Relaxed structures from a DFT study of O on C's site next to interstitial O in SiC (P63mc); 4H polytype, on the hexagonal site of C

They can include metastable forms, forms that only their symmetry keeps from distorting, and reference structures, such as a clean host or a free molecule. Many lattices were held, and may come from another functional. Learned potentials proposed many of the starting structures, and made any amorphous part.

A supercell with the defect (79 C, 2 O and 80 Si atoms, charge +1, net moment 1 μB), relaxed in HSE06:
161
Lattice="-6.1558 10.6622 0 7.6948 -2.6655 -10.0772 -12.3116 -5.3311 0" pbc="T T T"
Si -6.158 -5.325 -10.074
Si -7.696 2.662 -10.075
Si -4.618 2.662 -10.073
Si -3.072 5.322 -10.074
Si 3.073 5.324 -10.075
C -6.157 -5.3 -8.175
C -3.041 -5.289 -8.192
C -7.7 -2.657 -8.187
C -4.614 -2.665 -8.19
C -1.522 -2.665 -8.193
C 1.561 -2.682 -8.186
C 4.586 -2.566 -8.193
C -9.262 -0.003 -8.183
C -6.164 -0.001 -8.188
C -3.093 -0.038 -8.192
C 0.001 -0.032 -8.196
C 3.061 0.009 -8.202
C -1.576 2.55 -8.203
C 1.56 2.571 -8.207
C -7.71 2.663 -8.183
C -4.622 2.656 -8.184
C -10.737 2.78 -8.191
C -0.007 4.999 -8.215
C -6.146 5.326 -8.188
C -3.053 5.314 -8.182
Si -4.571 -6.11 -7.557
Si 0.012 -3.56 -7.56
Si -6.156 -3.524 -7.554
Si -3.059 -3.526 -7.557
Si -7.704 -0.88 -7.556
Si -4.628 -0.899 -7.557
Si -1.54 -0.901 -7.559
Si 1.54 -0.904 -7.56
Si 4.581 -0.8 -7.555
Si -3.107 1.719 -7.557
Si -0.003 1.728 -7.561
Si -9.258 1.782 -7.557
Si -6.167 1.775 -7.559
Si 3.086 1.756 -7.558
Si -1.598 4.279 -7.569
Si 1.586 4.297 -7.568
Si -7.686 4.448 -7.556
Si -4.613 4.436 -7.556
Si -3.051 7.099 -7.556
Si 0.004 7.592 -7.482
O -0.013 6.026 -7.222
C -7.724 -6.137 -5.656
C -9.235 -3.547 -5.661
C -6.157 -3.518 -5.659
C -3.059 -3.519 -5.66
C -10.758 -0.947 -5.676
C -7.711 -0.87 -5.662
C -4.627 -0.887 -5.662
C -1.538 -0.89 -5.66
C 1.544 -0.893 -5.661
C -3.1 1.747 -5.662
C -9.301 1.791 -5.667
C -6.177 1.78 -5.665
C -0.003 1.754 -5.663
O -12.305 2.468 -5.745
C -4.609 4.444 -5.662
C -1.569 4.362 -5.677
C -10.735 4.541 -5.657
C -7.693 4.451 -5.661
C -6.136 7.106 -5.661
C -3.012 7.108 -5.663
Si -9.258 -5.295 -5.025
Si -6.156 -5.274 -5.03
Si -1.52 -2.654 -5.031
Si -7.703 -2.646 -5.036
Si -4.61 -2.649 -5.032
Si -9.262 -0.002 -5.042
Si -6.164 0.004 -5.04
Si -3.086 -0.015 -5.035
Si 0 -0.013 -5.035
Si -1.554 2.615 -5.031
Si 1.535 2.636 -5.028
Si -7.709 2.674 -5.043
Si -4.623 2.66 -5.042
Si -13.908 2.797 -5.004
Si -10.71 2.81 -5.008
Si -0.011 5.148 -5.005
Si -6.144 5.33 -5.038
Si -3.057 5.313 -5.041
Si -9.199 5.386 -5.029
Si -4.599 7.997 -5.036
C -9.244 -0.001 -3.158
C -6.159 -0.003 -3.152
C -13.829 2.667 -3.159
C -10.798 2.669 -3.167
C -7.704 2.659 -3.16
C -4.619 2.66 -3.154
C -3.071 5.325 -3.154
C -9.235 -5.332 -3.139
C -10.773 -2.681 -3.14
C -7.696 -2.662 -3.148
C -4.611 -2.665 -3.141
C -12.316 -0.046 -3.121
C -3.08 -0.01 -3.144
C 0.002 -0.008 -3.142
C -1.544 2.645 -3.143
C -12.311 5.343 -3.144
C -9.228 5.334 -3.143
C -6.152 5.325 -3.15
C -7.687 7.992 -3.136
C -4.609 7.991 -3.145
Si -10.772 -4.448 -2.509
Si -7.697 -4.435 -2.513
Si -12.315 -1.808 -2.502
Si -9.236 -1.78 -2.521
Si -6.153 -1.778 -2.517
Si -3.072 -1.779 -2.509
Si -13.842 0.873 -2.526
Si -10.783 0.874 -2.532
Si -7.698 0.881 -2.526
Si -4.619 0.884 -2.525
Si -1.542 0.878 -2.518
Si -6.158 3.545 -2.53
Si -3.077 3.545 -2.521
Si -15.391 3.555 -2.513
Si -12.311 3.573 -2.506
Si -9.231 3.552 -2.525
Si -10.767 6.225 -2.513
Si -7.686 6.212 -2.512
Si -4.612 6.211 -2.52
Si -6.152 8.883 -2.509
C -10.768 -4.441 -0.617
C -12.31 -1.791 -0.608
C -9.227 -1.778 -0.627
C -6.147 -1.786 -0.621
C -13.849 0.887 -0.63
C -10.774 0.88 -0.636
C -7.69 0.875 -0.631
C -4.617 0.885 -0.629
C -1.539 0.895 -0.621
C -15.389 3.548 -0.621
C -9.239 3.529 -0.638
C -6.161 3.536 -0.641
C -12.312 3.551 -0.621
C -3.079 3.554 -0.623
C -13.85 6.216 -0.618
C -10.768 6.211 -0.618
C -7.695 6.196 -0.616
C -4.62 6.214 -0.624
C -9.226 8.89 -0.601
C -6.158 8.892 -0.601
Si -12.312 -5.31 -0.012
Si -10.762 -2.661 -0.002
Si -7.691 -2.669 -0.001
Si -12.311 -0.007 -0.006
Si -9.231 -0.004 -0.007
Si -6.151 -0.01 -0.004
Si -3.077 0.016 -0.015
Si -10.778 2.647 -0.003
Si -7.696 2.646 -0.01
Si -13.852 2.659 0.001
Si -4.623 2.662 -0.014
Si -9.242 5.296 -0.008
Si -6.152 5.301 -0.011
Si -3.079 5.331 -0.002
Si -7.696 7.972 -0.01
